Relaxed point defects in MgHg4Te5 (Cmc21)

Each is one defect in a periodic cell, named by the atoms that it adds and removes. Nearby atoms may have rearranged, and its site needn't be the most stable one. Unless it was free, the lattice is the bulk crystal's, which may come from another functional.

One Te vacancy (Hg24Mg6Te29, charge +2), relaxed in r2SCAN+rVV10:
59
Lattice="0 7.9543 -7.5568 -11.4717 3.9772 0 0 7.9543 15.1136" pbc="T T T"
Te -9.167 10.561 -4.784
Te -4.68 10.582 -4.792
Te -2.229 6.622 -4.739
Hg -2.37 9.267 -3.859
Mg -11.436 9.253 -3.826
Hg -6.911 9.241 -3.65
Hg -9.799 12.942 -3.587
Te -0.014 5.245 -1.041
Te -9.288 5.259 -0.961
Te -2.232 9.301 -1.016
Te -4.52 5.258 -0.948
Te -9.23 13.264 -0.904
Te -6.87 9.338 -0.843
Hg -6.909 6.58 -0.659
Hg -4.572 2.557 -0.089
Hg -2.257 6.672 -0.064
Mg -0.009 2.686 0.002
Hg -9.268 10.579 -0.011
Hg -4.482 10.608 0.004
Mg -0.021 10.621 0.034
Te -0.066 2.784 2.775
Te -2.173 6.711 2.781
Te -9.241 10.634 2.818
Te -4.472 10.6 2.829
Te -0.022 10.672 2.798
Te -6.859 14.576 2.803
Mg -11.446 9.322 3.85
Hg -9.196 13.326 3.762
Hg -4.534 13.278 3.769
Mg -11.463 17.23 3.806
Hg -3.97 4.997 3.957
Hg -2.205 9.294 3.952
Hg -6.856 9.931 3.997
Te -0.01 5.245 6.596
Te -4.59 5.318 6.635
Te -0.039 13.187 6.57
Te -9.221 13.261 6.59
Te -4.609 13.278 6.593
Te -6.887 17.193 6.577
Te -6.899 9.33 6.683
Te -2.274 9.27 6.715
Hg -6.907 6.657 7.546
Hg -9.2 18.48 7.47
Hg -2.265 6.6 7.631
Hg -9.251 10.644 7.605
Hg -4.563 10.662 7.596
Hg -6.923 14.547 7.569
Mg -11.463 14.583 7.561
Hg -2.308 14.574 7.553
Te -0.003 10.647 10.331
Te -2.235 6.644 10.431
Te -9.214 10.588 10.413
Te -4.583 10.611 10.409
Te -6.873 14.589 10.402
Hg -6.885 9.281 11.302
Hg -2.275 9.304 11.341
Hg -9.202 13.255 11.282
Hg -4.541 13.266 11.304
Te -2.222 9.274 14.163

One Te vacancy (Hg24Mg6Te29, charge -2), relaxed in r2SCAN+rVV10:
59
Lattice="0 7.9543 -7.5568 -11.4717 3.9772 0 0 7.9543 15.1136" pbc="T T T"
Te -2.348 6.684 -4.685
Te -9.158 10.706 -4.69
Te -4.674 10.696 -4.639
Mg -0.008 5.443 -3.787
Hg -2.302 9.381 -3.751
Hg -6.936 9.198 -3.629
Te -9.115 13.323 -1.339
Te -9.22 5.358 -0.993
Te -11.418 9.297 -1.012
Te -2.231 9.279 -0.919
Te -6.903 9.176 -0.779
Te -4.89 5.518 -0.746
Mg -0.034 2.682 -0.077
Hg -2.358 6.498 -0.102
Mg -11.339 14.553 -0.147
Hg -4.625 2.845 0.031
Hg -9.14 10.866 0.058
Hg -4.539 10.547 0.172
Hg -7.452 6.935 0.976
Te -0.033 2.763 2.723
Te -11.409 14.632 2.682
Te -2.137 6.703 2.782
Te -8.901 10.474 2.825
Te -6.914 14.58 2.858
Hg -8.79 5.642 3.013
Te -4.808 10.471 2.956
Hg -6.021 7.546 3.714
Mg -11.307 9.376 3.656
Hg -2.332 9.437 3.669
Hg -4.549 13.171 3.667
Hg -9.234 13.077 3.752
Mg -11.45 17.206 3.753
Hg -4.246 5.311 4.027
Te -6.886 9.289 6.327
Te -11.456 9.232 6.474
Te -2.267 9.287 6.569
Te -4.636 13.232 6.562
Te -0.05 13.232 6.553
Te -9.258 13.259 6.612
Te -6.901 17.287 6.64
Te -4.656 5.284 6.802
Hg -2.264 6.603 7.526
Hg -9.1 10.522 7.504
Hg -4.673 10.518 7.522
Hg -6.928 14.597 7.521
Hg -7.087 6.802 7.601
Mg -0.043 10.63 7.552
Hg -2.376 14.576 7.57
Hg -9.243 18.625 7.58
Te -9.214 10.609 10.347
Te -0.062 10.77 10.337
Te -2.236 6.646 10.393
Te -4.608 10.664 10.387
Te -6.912 14.567 10.375
Hg -9.29 13.267 11.318
Hg -6.888 9.285 11.356
Hg -2.314 9.316 11.37
Hg -4.627 13.276 11.561
Te -2.357 9.333 14.209

One Te vacancy (Hg24Mg6Te29, charge -1, atomic moments summing to 0.6 μB), relaxed in r2SCAN+rVV10:
59
Lattice="0 7.9543 -7.5568 -11.4717 3.9772 0 0 7.9543 15.1136" pbc="T T T"
Te -2.31 6.678 -4.693
Te -9.112 10.744 -4.68
Te -4.643 10.714 -4.667
Mg -11.436 9.409 -3.802
Hg -2.291 9.368 -3.758
Hg -6.893 9.239 -3.626
Te -9.111 13.318 -1.251
Te -11.434 9.311 -1.023
Te -9.215 5.334 -0.925
Te -2.25 9.296 -0.93
Te -4.903 5.504 -0.785
Te -6.91 9.108 -0.777
Hg -2.387 6.51 -0.156
Mg -0.041 2.703 -0.081
Mg -11.378 14.58 -0.148
Hg -4.594 2.845 -0.002
Hg -9.116 10.766 0.04
Hg -4.59 10.538 0.133
Hg -7.516 6.794 1
Te 0.001 2.783 2.72
Te -2.21 6.751 2.741
Te -11.385 14.65 2.679
Te -8.943 10.468 2.826
Te -4.807 10.429 2.934
Te -6.908 14.575 2.876
Hg -8.852 5.661 3.344
Hg -6.351 7.665 3.612
Mg -11.374 9.41 3.644
Hg -2.294 9.494 3.673
Hg -9.224 13.076 3.747
Hg -4.567 13.141 3.701
Mg -11.43 17.226 3.76
Hg -4.228 5.332 4.025
Te -6.89 9.28 6.298
Te -11.462 9.247 6.462
Te -2.239 9.279 6.563
Te -4.631 13.225 6.572
Te -0.04 13.23 6.565
Te -9.251 13.256 6.602
Te -6.877 17.285 6.633
Te -4.699 5.302 6.761
Hg -2.283 6.593 7.513
Hg -9.118 10.537 7.509
Hg -4.642 10.501 7.482
Hg -6.932 14.596 7.499
Hg -7.071 6.849 7.648
Mg -0.021 10.627 7.587
Hg -2.372 14.578 7.574
Hg -9.223 18.558 7.604
Te -2.254 6.601 10.378
Te -9.194 10.639 10.363
Te -4.592 10.645 10.35
Te -0.015 10.732 10.38
Te -6.841 14.61 10.356
Hg -2.315 9.278 11.345
Hg -9.158 13.324 11.327
Hg -6.877 9.297 11.351
Hg -4.585 13.248 11.527
Te -2.339 9.321 14.188

One Te vacancy (Hg24Mg6Te29, charge -3, atomic moments summing to 0.6 μB), relaxed in r2SCAN+rVV10:
59
Lattice="0 7.9543 -7.5568 -11.4717 3.9772 0 0 7.9543 15.1136" pbc="T T T"
Te -2.322 6.717 -4.698
Te -9.273 10.815 -4.714
Te -4.723 10.757 -4.717
Mg 0 5.411 -3.81
Hg -2.35 9.474 -3.804
Hg -7.077 9.374 -3.713
Te -9.166 13.243 -1.109
Te -9.15 5.406 -0.965
Te -11.412 9.276 -1.026
Te -2.269 9.285 -0.955
Te -6.91 9.117 -0.91
Te -4.888 5.537 -0.828
Hg -2.356 6.487 -0.158
Mg -0.011 2.673 -0.069
Mg -11.412 14.552 -0.104
Hg -4.585 2.882 -0.044
Hg -4.645 10.496 0.096
Hg -9.059 10.707 0.13
Hg -7.346 6.868 1.118
Te -0.016 2.713 2.712
Te -2.11 6.689 2.736
Te -11.407 14.635 2.712
Te -8.896 10.404 2.911
Te -4.815 10.438 2.915
Te -6.9 14.579 2.886
Hg -8.613 5.839 3.492
Mg -11.334 9.301 3.639
Hg -2.338 9.403 3.631
Hg -4.539 13.116 3.65
Hg -9.215 13.044 3.719
Mg -11.441 17.227 3.74
Hg -6.029 7.556 3.763
Hg -4.271 5.349 3.98
Te -6.894 9.248 6.33
Te -11.468 9.214 6.47
Te -2.263 9.281 6.542
Te -0.038 13.228 6.532
Te -4.642 13.231 6.553
Te -9.247 13.253 6.595
Te -6.906 17.3 6.653
Te -4.653 5.263 6.78
Hg -2.276 6.598 7.511
Hg -9.104 10.513 7.496
Hg -4.679 10.508 7.493
Mg -0.033 10.622 7.528
Hg -7.055 6.768 7.628
Hg -6.931 14.602 7.558
Hg -2.37 14.551 7.579
Hg -9.258 18.671 7.581
Te -9.212 10.641 10.341
Te -0.066 10.746 10.312
Te -2.245 6.639 10.383
Te -4.625 10.658 10.358
Te -6.899 14.643 10.385
Hg -6.908 9.298 11.38
Hg -2.327 9.318 11.353
Hg -9.249 13.309 11.357
Hg -4.595 13.292 11.492
Te -2.332 9.316 14.191

One Mg vacancy (Hg24Mg5Te30, charge -2), relaxed in r2SCAN+rVV10:
59
Lattice="0 7.9543 -7.5568 -11.4717 3.9772 0 0 7.9543 15.1136" pbc="T T T"
Te -4.568 10.561 -4.751
Te -2.232 6.652 -4.724
Te -9.226 10.618 -4.722
Hg -6.903 9.32 -3.75
Hg -2.119 9.378 -3.811
Mg -11.466 9.28 -3.706
Te -0.027 4.948 -0.952
Te -2.248 9.267 -0.954
Te -9.233 13.231 -0.957
Te -4.606 5.291 -0.903
Te -6.913 9.256 -0.913
Te -9.517 5.47 -0.819
Hg -4.426 2.535 -0.088
Hg -7.04 6.487 -0.098
Hg -2.141 6.543 -0.134
Hg -9.377 10.507 -0.139
Hg -4.587 10.569 -0.023
Mg -0.002 10.597 0.001
Te -11.469 6.694 2.517
Te -6.901 6.589 2.805
Te -2.227 6.601 2.779
Te -9.252 10.575 2.777
Te -4.592 10.599 2.837
Te -11.47 14.645 2.787
Te -6.879 14.587 2.844
Mg -0.001 5.181 3.748
Hg -4.561 5.277 3.701
Hg -9.344 5.386 3.733
Hg -6.937 9.242 3.724
Hg -2.279 9.229 3.763
Hg -9.188 13.207 3.766
Hg -4.544 13.257 3.795
Mg -11.464 17.234 3.806
Te -0.004 5.237 6.547
Te -4.598 5.299 6.578
Te -6.878 9.289 6.593
Te -2.243 9.293 6.61
Te -9.226 13.262 6.611
Te -4.568 13.299 6.638
Te -11.467 17.21 6.579
Te -6.885 17.274 6.644
Hg -2.28 14.768 7.512
Hg -9.179 18.735 7.514
Hg -6.925 6.605 7.551
Hg -2.298 6.613 7.563
Hg -9.194 10.593 7.583
Hg -4.567 10.617 7.583
Mg -11.47 14.628 7.588
Hg -6.915 14.599 7.587
Te -2.243 6.662 10.402
Te -9.22 10.641 10.417
Te -4.561 10.615 10.417
Te -11.468 14.636 10.351
Te -6.894 14.578 10.42
Hg -6.891 9.309 11.36
Hg -4.533 13.306 11.382
Hg -2.272 9.299 11.533
Hg -9.181 13.291 11.541
Te -1.959 9.457 14.285

One interstitial Te atom (Hg24Mg6Te31, charge -2), loosely relaxed in r2SCAN+rVV10:
61
Lattice="0 7.9543 -7.5568 -11.4717 3.9772 0 0 7.9543 15.1136" pbc="T T T"
Te -2.318 6.642 -4.795
Te -9.273 10.625 -4.769
Te -4.634 10.638 -4.695
Hg -6.968 9.342 -3.766
Mg -0.046 5.461 -3.726
Hg -2.406 9.232 -3.693
Hg -9.388 13.181 -3.607
Te -9.307 5.307 -0.966
Te -0.106 5.256 -0.961
Te -4.69 5.309 -0.918
Te -6.988 9.291 -0.941
Te -2.327 9.315 -0.869
Te -9.317 13.332 -0.854
Hg -4.635 2.624 0.022
Mg -0.072 2.651 0.034
Hg -2.393 6.645 0.032
Hg -7.024 6.65 0.029
Hg -9.284 10.67 -0.003
Hg -4.673 10.423 0.343
Mg -0.131 10.687 0.347
Te -1.814 11.643 2.49
Te -9.859 14.99 2.559
Te -0.133 2.665 2.812
Te -7.009 6.294 2.837
Te -9.437 10.362 2.814
Te -2.412 6.731 2.873
Hg -3.843 13.686 2.889
Te -5.273 10.596 3.043
Te -6.531 14.327 2.952
Mg -11.315 17.128 3.744
Mg -0.247 5.251 3.796
Hg -7.184 8.84 3.828
Hg -2.79 9.388 3.776
Hg -4.577 5.302 3.976
Hg -9.416 12.803 4.078
Te -4.609 13.205 6.252
Te -11.427 9.167 6.538
Te -2.301 9.313 6.546
Te -0.059 13.177 6.528
Te -6.912 17.204 6.589
Te -6.908 9.214 6.671
Te -4.559 5.199 6.765
Te -9.204 13.186 6.804
Hg -2.458 14.479 7.439
Hg -2.209 6.638 7.505
Hg -4.583 10.707 7.515
Hg -6.718 14.516 7.504
Hg -9.255 18.518 7.487
Mg -0.041 10.594 7.556
Hg -6.876 6.613 7.722
Hg -9.193 10.478 7.748
Te -1.423 7.321 10.183
Te -6.88 14.67 10.346
Te -11.36 14.898 10.322
Te -4.629 10.713 10.354
Te -9.014 10.661 10.556
Hg -6.766 9.047 11.251
Hg -9.198 13.335 11.279
Hg -2.261 9.684 11.366
Hg -4.626 13.338 11.37
Te -2.309 9.286 14.175

One interstitial Te atom (Hg24Mg6Te31, charge -1, atomic moments summing to 0.6 μB), loosely relaxed in r2SCAN+rVV10:
61
Lattice="0 7.9543 -7.5568 -11.4717 3.9772 0 0 7.9543 15.1136" pbc="T T T"
Te -2.304 6.624 -4.79
Te -9.264 10.611 -4.771
Te -4.613 10.641 -4.721
Mg -0.042 5.378 -3.774
Hg -2.361 9.235 -3.768
Hg -6.934 9.371 -3.781
Te -0.066 5.25 -1.001
Te -6.924 9.28 -0.957
Te -2.275 9.292 -0.96
Te -9.232 13.301 -0.981
Te -9.273 5.327 -0.932
Te -4.656 5.321 -0.928
Hg -9.235 10.652 -0.115
Hg -4.619 2.646 0.004
Mg -0.049 2.672 0.036
Hg -6.974 6.636 0.038
Hg -2.342 6.652 -0.016
Mg -0.019 10.622 0.119
Hg -4.6 10.482 0.178
Te -1.597 11.323 2.393
Te -9.947 15.059 2.492
Te -9.415 10.478 2.741
Te -0.073 2.681 2.806
Te -2.363 6.598 2.826
Te -6.924 6.572 2.86
Te -4.983 10.536 2.962
Te -6.788 14.448 2.952
Hg -4.258 13.332 3.408
Hg -9.238 5.283 3.773
Mg -0.147 5.256 3.807
Mg -11.419 17.168 3.758
Hg -4.629 5.3 3.928
Hg -7.206 9.171 3.932
Hg -2.533 9.173 3.864
Hg -9.35 12.882 4.071
Te -4.611 13.239 6.414
Te -0.056 13.202 6.533
Te 0 5.251 6.564
Te -2.308 9.265 6.642
Te -6.906 17.238 6.578
Te -4.554 5.232 6.732
Te -6.93 9.226 6.735
Te -9.221 13.201 6.791
Mg -0.046 10.624 7.525
Hg -4.607 10.674 7.533
Hg -6.807 14.576 7.517
Hg -2.399 14.56 7.471
Hg -9.233 18.538 7.498
Hg -6.867 6.551 7.692
Hg -2.248 6.6 7.674
Hg -9.231 10.498 7.767
Te -11.44 14.772 10.303
Te -4.666 10.734 10.369
Te -6.894 14.687 10.354
Te -2.002 6.989 10.458
Te -9.167 10.733 10.56
Hg -6.858 9.192 11.263
Hg -2.317 9.6 11.337
Hg -9.184 13.395 11.339
Hg -4.633 13.368 11.369
Te -2.292 9.32 14.17

One interstitial Mg atom (Hg24Mg7Te30, charge +1, atomic moments summing to 0.6 μB), loosely relaxed in r2SCAN+rVV10:
61
Lattice="0 7.9543 -7.5568 -11.4717 3.9772 0 0 7.9543 15.1136" pbc="T T T"
Te -2.259 6.615 -4.773
Te -9.201 10.594 -4.663
Te -4.589 10.602 -4.682
Mg -0.015 5.264 -3.857
Hg -2.222 9.299 -3.93
Hg -6.892 9.317 -3.615
Te -0.38 4.959 -1.116
Te -1.773 9.018 -1.103
Te -9.202 5.289 -0.941
Te -4.742 5.343 -0.925
Te -6.835 9.486 -0.773
Te -8.978 13.169 -0.807
Hg -9.647 10.285 -0.209
Hg -4.006 10.329 -0.196
Hg -4.627 2.682 0.025
Hg -7.012 6.772 0.043
Mg -11.245 14.573 0.014
Mg -0.005 2.495 0.07
Hg -2.45 6.527 0.121
Mg -6.905 11.936 0.931
Te -9.1 10.717 2.71
Te -4.697 10.7 2.681
Te -11.366 6.738 2.829
Te -0.051 10.725 2.773
Te -6.867 14.429 2.753
Te -6.852 6.57 2.878
Te -2.262 6.644 2.906
Mg -11.355 9.377 3.72
Hg -2.354 9.36 3.708
Hg -6.88 9.169 3.805
Mg -0.008 13.299 3.814
Hg -9.159 5.275 3.899
Hg -4.53 5.264 3.903
Hg -4.441 13.292 3.901
Hg -9.292 13.364 3.892
Te -0.051 5.206 6.508
Te -2.293 9.196 6.544
Te -6.913 9.749 6.55
Te -0.017 13.231 6.586
Te -6.894 17.223 6.58
Te -4.746 5.208 6.741
Te -9.271 13.335 6.689
Te -4.662 13.28 6.683
Hg -6.85 7.187 7.458
Mg -0.11 10.625 7.536
Hg -2.333 14.56 7.509
Hg -2.381 6.513 7.566
Hg -9.42 10.669 7.609
Hg -9.175 18.535 7.602
Hg -4.41 10.637 7.651
Hg -6.954 14.64 7.674
Te -11.455 14.599 10.308
Te -2.234 6.696 10.389
Te -9.191 10.571 10.415
Te -4.587 10.6 10.445
Te -6.874 14.637 10.489
Hg -6.879 9.186 11.293
Hg -9.167 13.24 11.329
Hg -2.241 9.348 11.404
Hg -4.536 13.274 11.362
Te -2.322 9.279 14.217

One interstitial Hg atom (Hg25Mg6Te30, charge +2), relaxed in r2SCAN+rVV10:
61
Lattice="0 7.9543 -7.5568 -11.4717 3.9772 0 0 7.9543 15.1136" pbc="T T T"
Te -2.245 6.629 -4.739
Te -9.213 10.589 -4.737
Te -4.561 10.613 -4.708
Mg -11.461 9.265 -3.815
Hg -6.878 9.331 -3.794
Hg -2.247 9.285 -3.798
Te -0.014 5.23 -1.04
Te -4.607 5.314 -0.989
Te -6.871 9.277 -0.966
Te -2.222 9.344 -0.952
Te -9.252 13.248 -1.006
Te -9.248 5.309 -0.918
Hg -2.293 6.663 -0.195
Hg -6.927 6.62 -0.057
Hg -9.197 10.579 -0.142
Hg -4.579 2.705 0.037
Mg -0.007 2.681 0.037
Hg -4.576 10.562 -0.012
Mg -11.431 14.614 0.032
Te -2.253 6.542 2.682
Te -9.274 10.609 2.741
Te -6.975 14.675 2.709
Te -6.829 6.557 2.791
Te -11.454 6.716 2.804
Te -11.343 14.625 2.831
Te -4.805 10.483 2.856
Hg -2.391 11.878 2.87
Hg -9.182 5.292 3.705
Mg -11.319 17.361 3.701
Hg -4.514 5.284 3.825
Mg -0.018 5.318 3.809
Hg -2.444 8.945 3.932
Hg -7.331 9.015 3.941
Hg -4.97 13.264 3.938
Hg -8.851 13.056 3.981
Te -11.441 17.204 6.473
Te -4.529 5.294 6.64
Te -0.016 5.271 6.583
Te -6.895 9.257 6.664
Te -2.256 9.288 6.661
Te -9.188 13.256 6.699
Te -4.574 13.292 6.67
Te -6.861 17.239 6.67
Hg -6.906 6.516 7.386
Hg -4.58 10.622 7.508
Mg -11.463 14.646 7.487
Hg -9.217 10.566 7.586
Hg -6.892 14.602 7.642
Hg -2.183 14.56 7.56
Hg -9.192 18.552 7.562
Hg -2.258 6.631 7.666
Te -4.605 10.578 10.343
Te -11.4 14.634 10.273
Te -9.085 10.698 10.387
Te -6.839 14.618 10.435
Te -2.286 6.753 10.488
Hg -4.544 13.226 11.298
Hg -9.132 13.329 11.4
Hg -6.87 9.304 11.454
Hg -2.229 9.7 11.507
Te -2.265 9.294 14.243

One interstitial Hg atom (Hg25Mg6Te30, charge +1, atomic moments summing to 0.7 μB), relaxed in r2SCAN+rVV10:
61
Lattice="0 7.9543 -7.5568 -11.4717 3.9772 0 0 7.9543 15.1136" pbc="T T T"
Te -2.245 6.615 -4.7
Te -9.227 10.587 -4.709
Te -4.593 10.596 -4.696
Hg -6.906 9.292 -3.772
Hg -2.272 9.274 -3.793
Mg -11.465 9.267 -3.745
Te -0.005 5.245 -0.972
Te -9.198 13.236 -0.951
Te -9.242 5.303 -0.905
Te -4.603 5.308 -0.934
Te -6.94 9.251 -0.936
Te -2.246 9.281 -0.949
Hg -4.654 10.551 -0.052
Hg -4.582 2.663 0.032
Mg -0.012 2.667 0.045
Hg -6.918 6.591 0.02
Hg -2.293 6.614 -0.019
Hg -9.224 10.599 0.041
Mg -11.417 14.569 0.001
Hg -2.266 11.921 1.432
Te -6.873 6.577 2.845
Te -2.25 6.606 2.823
Te -11.465 6.69 2.818
Te -11.371 14.566 2.847
Te -6.859 14.604 2.832
Te -9.224 10.577 2.863
Te -4.648 10.57 2.889
Hg -9.199 5.28 3.771
Hg -4.542 5.29 3.79
Mg -0.01 5.292 3.816
Hg -6.979 9.18 3.832
Hg -2.289 9.213 3.82
Mg -0.007 13.245 3.801
Hg -9.009 13.174 3.896
Hg -4.594 13.268 3.863
Te -4.612 5.327 6.619
Te -11.453 9.251 6.593
Te -6.878 9.297 6.641
Te -2.26 9.359 6.636
Te -0.002 13.211 6.572
Te -9.221 13.27 6.687
Te -4.601 13.285 6.672
Te -6.883 17.24 6.654
Hg -2.297 6.726 7.529
Hg -6.934 6.638 7.559
Hg -9.175 10.608 7.616
Hg -4.591 10.634 7.6
Mg -11.466 14.626 7.603
Hg -6.913 14.597 7.625
Hg -2.264 14.566 7.593
Hg -9.195 18.551 7.577
Te -9.224 10.596 10.432
Te -4.627 10.615 10.418
Te -11.44 14.636 10.37
Te -6.883 14.581 10.441
Te -2.267 6.724 10.455
Hg -6.921 9.283 11.399
Hg -2.282 9.447 11.427
Hg -9.173 13.243 11.393
Hg -4.56 13.269 11.35
Te -2.263 9.285 14.233

Te in place of one Mg atom (Hg24Mg5Te31, charge +2), loosely relaxed in r2SCAN+rVV10:
60
Lattice="0 7.9543 -7.5568 -11.4717 3.9772 0 0 7.9543 15.1136" pbc="T T T"
Te -2.251 6.626 -4.716
Te -9.217 10.612 -4.704
Te -4.609 10.64 -4.711
Mg -11.467 9.267 -3.828
Hg -6.903 9.281 -3.799
Hg -2.413 9.236 -3.732
Te -9.098 5.19 -1.033
Te -4.636 5.311 -0.986
Te 0.001 5.488 -1.022
Te -6.86 9.282 -0.978
Te -2.261 9.291 -0.94
Te -9.229 13.281 -0.934
Hg -4.609 2.711 0.05
Te -0.005 2.67 -0.036
Hg -4.571 10.614 0.021
Mg -0.014 10.636 0.009
Hg -6.88 6.684 0.062
Hg -2.44 6.676 0.079
Hg -9.032 10.671 0.086
Te -4.587 10.61 2.833
Te -11.468 14.638 2.776
Te -6.874 14.583 2.825
Te -2.261 6.649 2.859
Te -6.843 6.668 2.856
Te -9.192 10.624 2.867
Te -0.002 2.66 2.991
Hg -9.046 5.281 3.825
Hg -4.546 5.327 3.827
Mg -11.46 9.345 3.779
Hg -6.877 9.324 3.832
Hg -2.272 9.323 3.781
Hg -9.183 13.303 3.779
Hg -4.578 13.255 3.768
Mg -11.464 17.222 3.761
Te -0.022 5.253 6.545
Te -11.462 17.161 6.541
Te -4.603 5.302 6.629
Te -6.876 9.293 6.637
Te -2.263 9.283 6.604
Te -9.227 13.249 6.604
Te -4.629 13.278 6.594
Te -6.839 17.233 6.595
Hg -2.298 6.631 7.549
Hg -9.209 10.584 7.529
Hg -4.558 10.611 7.537
Mg -0.008 10.591 7.535
Hg -6.902 6.633 7.562
Hg -2.287 14.407 7.6
Hg -6.952 14.57 7.555
Hg -9.18 18.391 7.618
Te -11.463 14.644 10.325
Te -2.257 6.593 10.381
Te -9.214 10.577 10.37
Te -4.608 10.605 10.375
Te -6.854 14.598 10.385
Hg -2.281 9.27 11.16
Hg -9.167 13.246 11.159
Hg -6.906 9.265 11.32
Hg -4.557 13.237 11.295
Te -2.375 9.173 14.084

Te in place of one Mg atom (Hg24Mg5Te31, charge +1, atomic moments summing to 0.6 μB), loosely relaxed in r2SCAN+rVV10:
60
Lattice="0 7.9543 -7.5568 -11.4717 3.9772 0 0 7.9543 15.1136" pbc="T T T"
Te -2.247 6.677 -4.685
Te -9.191 10.618 -4.666
Te -4.571 10.604 -4.677
Mg -11.467 9.295 -3.811
Hg -6.884 9.264 -3.783
Hg -2.193 9.367 -3.772
Te -9.021 5.126 -0.972
Te -4.623 5.325 -0.978
Te -0.02 5.625 -1.037
Te -6.87 9.283 -0.953
Te -2.282 9.327 -0.949
Te -9.229 13.283 -0.927
Te -0.071 2.68 -0.632
Hg -4.586 10.64 0.026
Mg -0.02 10.622 0.016
Hg -4.659 2.743 0.097
Hg -6.867 6.686 0.097
Hg -2.453 6.724 0.1
Hg -9.05 10.669 0.115
Te -11.422 6.68 2.743
Te -4.576 10.592 2.845
Te -11.462 14.632 2.788
Te -6.869 14.581 2.849
Te -6.859 6.629 2.886
Te -2.248 6.638 2.881
Te -9.196 10.611 2.896
Hg -4.548 13.25 3.749
Hg -9.187 5.343 3.81
Hg -4.545 5.3 3.813
Mg -11.457 9.255 3.763
Hg -6.872 9.288 3.811
Hg -2.256 9.305 3.813
Hg -9.18 13.29 3.801
Mg -11.46 17.215 3.78
Te -0.012 5.238 6.537
Te -4.632 5.327 6.629
Te -6.885 9.295 6.626
Te -2.25 9.282 6.636
Te -0.006 13.162 6.564
Te -9.23 13.262 6.629
Te -4.62 13.259 6.58
Te -6.856 17.225 6.595
Hg -2.294 6.603 7.519
Hg -9.215 10.59 7.528
Hg -4.57 10.607 7.523
Hg -6.936 6.651 7.584
Mg -0.004 10.588 7.616
Hg -6.923 14.567 7.556
Hg -2.294 14.39 7.656
Hg -9.191 18.345 7.67
Te -2.237 6.586 10.355
Te -9.222 10.576 10.366
Te -4.614 10.616 10.356
Te -11.451 14.624 10.406
Te -6.852 14.586 10.38
Hg -2.315 9.252 11.204
Hg -6.909 9.281 11.318
Hg -9.125 13.22 11.291
Hg -4.534 13.249 11.295
Te -2.531 9.106 14.076

Mg in place of one Te atom (Hg24Mg7Te29, charge +2), loosely relaxed in r2SCAN+rVV10:
60
Lattice="0 7.9543 -7.5568 -11.4717 3.9772 0 0 7.9543 15.1136" pbc="T T T"
Te -2.255 6.587 -4.753
Te -4.424 10.524 -4.807
Te -9.22 10.59 -4.71
Hg -6.826 9.291 -3.983
Mg -0.005 5.322 -3.698
Hg -2.224 9.102 -3.533
Te -6.554 9.114 -1.103
Te -9.237 5.306 -0.957
Te -0.115 5.379 -0.877
Te -9.335 13.199 -0.923
Te -4.173 5.481 -0.728
Te -2.145 9.066 -0.707
Hg -8.92 10.134 -0.361
Hg -6.757 6.314 -0.279
Hg -4.592 2.796 -0.199
Mg -0.1 10.879 -0.23
Hg -4.393 10.644 -0.051
Mg -11.467 6.683 0.023
Mg -11.385 11.759 0.747
Hg -2.415 6.153 1.934
Te -0.008 10.513 2.63
Te -9.373 10.629 2.609
Te -7.013 6.637 2.672
Te -0.121 2.693 2.809
Te -4.786 10.695 2.769
Te -6.953 14.653 2.875
Mg -0.163 5.348 3.581
Mg -0.016 13.173 3.685
Hg -9.288 5.301 3.761
Hg -4.629 13.376 3.795
Hg -5.157 4.962 3.858
Hg -2.41 9.931 3.944
Hg -9.083 13.137 3.885
Hg -6.738 9.067 3.99
Te -0.083 5.478 6.345
Te -0.04 13.188 6.476
Te -4.668 5.335 6.582
Te -2.359 9.345 6.649
Te -4.601 13.286 6.602
Te -6.984 9.262 6.718
Te -9.227 13.361 6.655
Te -6.896 17.272 6.686
Hg -2.343 6.65 7.548
Hg -2.268 14.613 7.52
Hg -9.278 18.539 7.546
Hg -7.016 6.549 7.634
Hg -9.273 10.722 7.568
Mg -0.064 10.653 7.589
Hg -4.692 10.683 7.655
Hg -6.849 14.599 7.654
Te -2.281 6.61 10.346
Te -9.26 10.585 10.373
Te -0.013 10.7 10.366
Te -4.599 10.625 10.474
Te -6.835 14.507 10.468
Hg -2.257 9.267 11.349
Hg -9.226 13.257 11.303
Hg -6.921 9.369 11.43
Hg -4.497 13.25 11.551
Te -2.241 9.311 14.163

Mg in place of one Te atom (Hg24Mg7Te29, charge +4), loosely relaxed in r2SCAN+rVV10:
60
Lattice="0 7.9543 -7.5568 -11.4717 3.9772 0 0 7.9543 15.1136" pbc="T T T"
Mg -11.462 11.693 -6.806
Te -2.172 6.733 -4.879
Te -9.317 10.697 -4.915
Te -4.634 10.892 -4.659
Hg -6.803 9.391 -3.768
Hg -2.861 9.065 -3.584
Mg -11.469 9.492 -3.611
Mg -11.438 6.634 -1.584
Te -4.567 5.291 -1.01
Te -6.972 9.274 -0.973
Te -0.019 5.306 -0.856
Te -2.314 9.322 -0.902
Te -9.239 13.249 -0.919
Te -9.211 5.227 -0.703
Hg -6.751 6.662 0.034
Hg -2.355 6.67 0.016
Hg -4.696 10.552 0.038
Mg -0.017 10.63 -0.005
Hg -4.712 2.729 0.122
Hg -9.184 10.63 0.105
Te -2.313 6.666 2.835
Te -6.866 6.846 2.841
Te -4.576 10.636 2.847
Te -11.457 14.683 2.777
Te -9.097 10.656 2.906
Te -6.906 14.642 2.909
Hg -2.251 9.348 3.746
Hg -4.57 13.316 3.665
Hg -9.215 13.328 3.82
Mg -11.45 17.218 3.871
Hg -8.627 5.077 3.96
Hg -4.631 5.629 4.048
Mg -11.451 9.89 4.029
Hg -6.783 9.461 4.066
Te -4.824 13.005 6.52
Te -6.59 17.007 6.453
Te -2.167 9.287 6.607
Te -0.004 5.281 6.668
Te -0.008 13.205 6.699
Te -9.329 13.303 6.669
Te -4.6 5.314 6.782
Te -6.94 9.251 6.807
Hg -2.662 14.369 7.296
Hg -8.816 18.277 7.253
Hg -2.287 6.685 7.638
Hg -4.508 10.363 7.586
Hg -9.219 10.683 7.648
Hg -6.988 14.425 7.638
Hg -6.944 6.556 7.672
Mg -0.039 10.604 7.806
Te -4.433 10.683 10.408
Te -6.919 14.699 10.426
Te -2.211 6.652 10.478
Te -9.218 10.637 10.487
Te -11.45 14.725 10.645
Hg -6.794 9.404 11.113
Hg -4.671 13.298 11.291
Hg -9.048 13.209 11.492
Hg -2.339 9.196 11.552
Te -2.2 9.259 14.471
